Relaxed structures: Cmcm Sr2Ta2O7(010) on Fm-3m LiF(100)

2 cells of Sr2Ta2O7(010) on 6 of LiF(100), with [100] along [001]; the film is strained by +4.6% and +0.3% in the plane and −1.5% along its normal. The learned potential PET-MAD placed the film on the substrate, for up to three pairs of terminations. DFT then relaxed up to 6 Å on each side of the interface, with the rest of the substrate held and the rest of the film rigid, and the same atoms of each slab alone.

The interface (54 F, 54 Li, 56 O, 16 Sr and 16 Ta atoms), relaxed in r2SCAN+rVV10:
196
Lattice="2.8046 2.8046 0 -8.4139 8.4139 0 0 0 56" pbc="T T F"
F -1.398 1.402 6.57
F -4.202 4.207 6.57
F -1.398 4.207 6.57
F -7.007 7.011 6.57
F -4.202 7.011 6.57
F -7.007 9.816 6.57
Li -2.803 2.803 6.653
Li 0.002 2.803 6.653
Li -5.608 5.607 6.653
Li -2.803 5.607 6.653
Li -8.412 8.412 6.653
Li -5.608 8.412 6.653
Li -1.398 1.404 8.586
F -2.802 2.804 8.597
F 0.003 2.804 8.597
Li -4.203 4.209 8.586
Li -1.398 4.209 8.586
F -5.607 5.609 8.597
F -2.802 5.609 8.597
Li -7.007 7.013 8.586
Li -4.203 7.013 8.586
F -8.411 8.413 8.597
F -5.607 8.413 8.597
Li -7.007 9.818 8.586
Li 0 0 10.586
F -1.402 1.402 10.586
F 1.402 1.402 10.586
Li -2.805 2.805 10.586
Li 0 2.805 10.586
F -4.207 4.207 10.586
F -1.402 4.207 10.586
Li -5.609 5.609 10.586
Li -2.805 5.609 10.586
F -7.012 7.012 10.586
F -4.207 7.012 10.586
Li -5.609 8.414 10.586
F 0 0 12.569
Li -1.402 1.402 12.569
Li 1.402 1.402 12.569
F -2.805 2.805 12.569
F 0 2.805 12.569
Li -4.207 4.207 12.569
Li -1.402 4.207 12.569
F -5.609 5.609 12.569
F -2.805 5.609 12.569
Li -7.012 7.012 12.569
Li -4.207 7.012 12.569
F -5.609 8.414 12.569
Li 0 0 14.552
F -1.402 1.402 14.552
F 1.402 1.402 14.552
Li -2.805 2.805 14.552
Li 0 2.805 14.552
F -4.207 4.207 14.552
F -1.402 4.207 14.552
Li -5.609 5.609 14.552
Li -2.805 5.609 14.552
F -7.012 7.012 14.552
F -4.207 7.012 14.552
Li -5.609 8.414 14.552
F 0 0 16.535
Li -1.402 1.402 16.535
Li 1.402 1.402 16.535
F -2.805 2.805 16.535
F 0 2.805 16.535
Li -4.207 4.207 16.535
Li -1.402 4.207 16.535
F -5.609 5.609 16.535
F -2.805 5.609 16.535
Li -7.012 7.012 16.535
Li -4.207 7.012 16.535
F -5.609 8.414 16.535
F -1.392 1.392 18.547
Li -0.002 2.806 18.534
F -4.206 4.207 18.496
F -1.389 4.194 18.521
Li -2.806 5.609 18.49
Li 0.002 5.605 18.533
F -7.023 7.023 18.544
F -4.22 7.025 18.518
Li -5.611 8.413 18.531
Li -2.81 8.418 18.531
F 1.402 1.403 18.553
Li 2.803 2.805 18.551
F -2.805 5.61 20.423
Li 1.401 1.402 20.503
F -2.821 2.821 20.499
Li -4.208 4.209 20.477
Li -1.387 4.189 20.517
F -5.593 5.593 20.491
Li -4.228 7.03 20.508
F -0.001 0.001 20.611
F 0.007 2.798 20.575
Li 1.378 4.23 20.588
F -5.617 8.421 20.568
Li -4.184 9.792 20.583
Li -2.808 5.619 22.188
F -1.443 1.443 22.483
F -4.209 4.21 22.528
F -6.969 6.969 22.471
Li -5.554 8.358 22.541
Li -0.05 2.853 22.55
F -1.497 4.302 22.69
F -4.12 6.925 22.687
Li -5.608 11.215 22.674
Li -0.014 5.621 22.884
Li -2.792 8.4 22.893
F -7.01 9.814 22.971
Sr -2.782 5.581 25.02
O -0.279 5.885 24.956
O -2.507 8.112 24.978
O 1.765 3.84 25.142
O -4.553 10.157 25.114
Sr -6.991 9.791 25.581
Ta 0.705 4.9 26.185
Ta -3.502 9.107 26.182
O -0.709 3.509 26.532
O -4.93 7.73 26.533
O -0.369 5.972 27.837
O -4.588 10.191 27.847
O 1.723 3.881 27.872
O -2.489 8.093 27.856
Ta -1.418 7.025 29.033
Ta 2.787 2.82 29.063
Sr -0.724 3.529 29.11
Sr -4.913 7.718 29.111
O 1.38 1.419 29.255
O -2.826 5.625 29.258
O 1.73 3.871 30.537
O -0.376 5.981 30.538
O -2.477 8.078 30.537
O -4.583 10.188 30.538
O -0.726 3.525 31.795
O -4.933 7.732 31.795
Sr 1.381 1.419 31.942
Sr -2.826 5.626 31.942
Ta 0.679 4.924 32.027
Ta -3.528 9.131 32.027
O -1.059 1.069 33.22
O -5.266 5.276 33.22
O -0.385 5.973 33.223
O -4.592 10.18 33.223
O 1.38 1.421 34.51
O -2.827 5.628 34.51
Ta 2.784 2.822 34.82
Ta -1.423 7.029 34.82
O -3.249 3.261 36.081
O 1.807 3.783 36.085
O -7.456 7.468 36.081
O -2.4 7.99 36.085
Sr -0.72 3.52 36.205
Sr -4.927 7.727 36.205
Sr 2.785 2.817 38.249
Sr -1.422 7.024 38.249
O 0.257 2.558 38.376
O -1.698 4.482 38.369
O -3.95 6.765 38.376
O -5.905 8.689 38.369
Ta -0.724 3.52 39.636
Ta -4.931 7.727 39.636
O 0.676 4.927 39.945
O -3.531 9.134 39.945
O 0.311 2.47 41.237
O -1.76 4.574 41.236
O -3.896 6.677 41.237
O -5.967 8.781 41.236
Ta 1.381 1.419 42.428
Ta -2.826 5.626 42.428
Sr 0.679 4.926 42.511
Sr -3.528 9.133 42.511
O 2.781 2.822 42.66
O -1.427 7.029 42.66
O 0.327 2.469 43.92
O -1.778 4.578 43.922
O -3.88 6.676 43.92
O -5.985 8.785 43.922
O 0.676 4.927 45.178
O -3.531 9.134 45.178
Sr -0.01 0.013 45.357
Ta -0.717 3.522 45.401
Sr -4.217 4.22 45.357
Ta -4.924 7.729 45.401
O 0.317 2.481 46.618
O -1.768 4.567 46.608
O -3.889 6.688 46.618
O -5.975 8.774 46.608
O 2.786 2.819 47.929
O -1.421 7.026 47.929
Ta 1.395 1.406 48.316
Ta -2.812 5.613 48.316
Sr 0.704 4.902 48.877
Sr -3.503 9.108 48.877
O 0.349 2.45 49.397
O -1.762 4.562 49.384
O -3.858 6.657 49.397
O -5.969 8.769 49.384

The strained slab of Cmcm Sr2Ta2O7(010) alone (56 O, 16 Sr and 16 Ta atoms), relaxed in r2SCAN+rVV10:
88
Lattice="2.8046 2.8046 0 -8.4139 8.4139 0 0 0 38.4" pbc="T T F"
O -0.024 5.629 6.972
O -4.231 9.836 6.973
O 2.065 3.54 7.202
O -2.142 7.747 7.202
Sr -2.395 5.195 7.56
Sr -6.602 9.402 7.562
Ta 0.975 4.629 8.155
Ta -3.232 8.836 8.155
O -0.583 3.382 8.539
O -4.79 7.589 8.539
O -0.429 6.031 9.77
O -4.636 10.238 9.77
O 1.695 3.909 9.985
O -2.512 8.116 9.985
Sr -0.647 3.448 11.121
Ta -1.379 6.982 11.086
Sr -4.854 7.655 11.121
Ta -5.586 11.189 11.086
O 1.395 1.403 11.287
O -2.812 5.609 11.287
O 1.731 3.868 12.568
O -0.375 5.977 12.57
O -2.476 8.075 12.568
O -4.582 10.184 12.57
O -0.725 3.522 13.826
O -4.932 7.729 13.826
Sr 1.382 1.416 13.973
Sr -2.825 5.623 13.973
Ta 0.68 4.921 14.058
Ta -3.527 9.128 14.058
O -1.058 1.066 15.251
O -5.265 5.273 15.251
O -0.385 5.97 15.255
O -4.591 10.177 15.255
O 1.381 1.417 16.541
O -2.826 5.624 16.541
Ta 2.784 2.819 16.852
Ta -1.422 7.026 16.852
O -3.248 3.258 18.112
O 1.808 3.78 18.116
O -7.455 7.465 18.112
O -2.399 7.987 18.116
Sr -0.719 3.517 18.236
Sr -4.926 7.724 18.236
Sr 2.786 2.814 20.28
Sr -1.421 7.021 20.28
O 0.258 2.555 20.407
O -1.697 4.479 20.4
O -3.949 6.762 20.407
O -5.904 8.686 20.4
Ta -0.723 3.517 21.667
Ta -4.93 7.724 21.667
O 0.677 4.924 21.976
O -3.53 9.131 21.976
O 0.312 2.467 23.269
O -1.759 4.571 23.267
O -3.895 6.674 23.269
O -5.966 8.778 23.267
Ta 1.382 1.416 24.46
Sr 0.68 4.922 24.542
Ta -2.825 5.623 24.46
Sr -3.527 9.129 24.542
O 2.781 2.819 24.691
O -1.426 7.026 24.691
O 0.328 2.466 25.951
O -1.778 4.575 25.953
O -3.879 6.673 25.951
O -5.984 8.782 25.953
O 0.677 4.924 27.209
O -3.53 9.131 27.209
Sr -0.009 0.009 27.388
Ta -0.716 3.518 27.433
Sr -4.216 4.216 27.388
Ta -4.923 7.725 27.433
O 0.318 2.478 28.649
O -1.767 4.564 28.639
O -3.889 6.685 28.649
O -5.974 8.77 28.639
O 2.787 2.816 29.961
O -1.42 7.023 29.961
Ta 1.396 1.403 30.347
Ta -2.811 5.609 30.347
Sr 0.705 4.898 30.909
Sr -3.502 9.105 30.909
O 0.35 2.447 31.428
O -1.761 4.559 31.415
O -3.857 6.654 31.428
O -5.968 8.766 31.415
